Relaxed structures: P-3m1 PtSe2(0001) on P42/mnm SnO2(100)

5 cells of PtSe2(0001) on 4 of SnO2(100), with [1-100] along [001]; the film is strained by +1.9% and −0.8% in the plane and −0.7% along its normal. The learned potential PET-MAD placed the film on the substrate, for up to three pairs of terminations. DFT then relaxed up to 6 Å on each side of the interface, with the rest of the substrate held and the rest of the film rigid, and the same atoms of each slab alone.

The strained slab of P-3m1 PtSe2(0001) alone (15 Pt and 30 Se atoms), relaxed in r2SCAN+rVV10:
45
Lattice="-6.4097 0 0 -3.2048 -9.5039 0 0 0 26.88" pbc="T T F"
Se -6.33 -7.737 6.887
Se -3.126 -5.836 6.887
Se -6.33 -3.936 6.887
Se -3.125 -2.035 6.887
Se -6.33 -0.135 6.888
Pt -4.177 -7.737 8.184
Pt -7.382 -5.836 8.183
Pt -4.178 -3.936 8.183
Pt -0.972 -2.035 8.183
Pt -4.176 -0.134 8.184
Se -8.433 -7.738 9.461
Se -5.229 -5.838 9.46
Se -2.024 -3.937 9.46
Se -5.229 -2.036 9.46
Se -2.023 -0.136 9.46
Se -6.247 -7.731 12.148
Se -3.043 -5.83 12.148
Se -6.247 -3.93 12.148
Se -3.043 -2.029 12.148
Se -6.247 -0.128 12.148
Pt -4.098 -7.73 13.441
Pt -7.303 -5.83 13.441
Pt -4.098 -3.929 13.441
Pt -0.893 -2.028 13.441
Pt -4.098 -0.127 13.441
Se -8.357 -7.731 14.731
Se -5.152 -5.83 14.731
Se -1.947 -3.929 14.731
Se -5.152 -2.028 14.731
Se -1.947 -0.127 14.731
Se -6.166 -7.738 17.422
Se -2.961 -5.837 17.422
Se -6.166 -3.936 17.422
Se -2.961 -2.036 17.422
Se -6.166 -0.135 17.422
Pt -4.011 -7.737 18.698
Pt -7.216 -5.836 18.698
Pt -4.011 -3.936 18.698
Pt -0.806 -2.035 18.698
Pt -4.011 -0.134 18.698
Se -8.269 -7.738 19.993
Se -5.064 -5.837 19.993
Se -1.859 -3.936 19.993
Se -5.064 -2.035 19.993
Se -1.859 -0.135 19.993
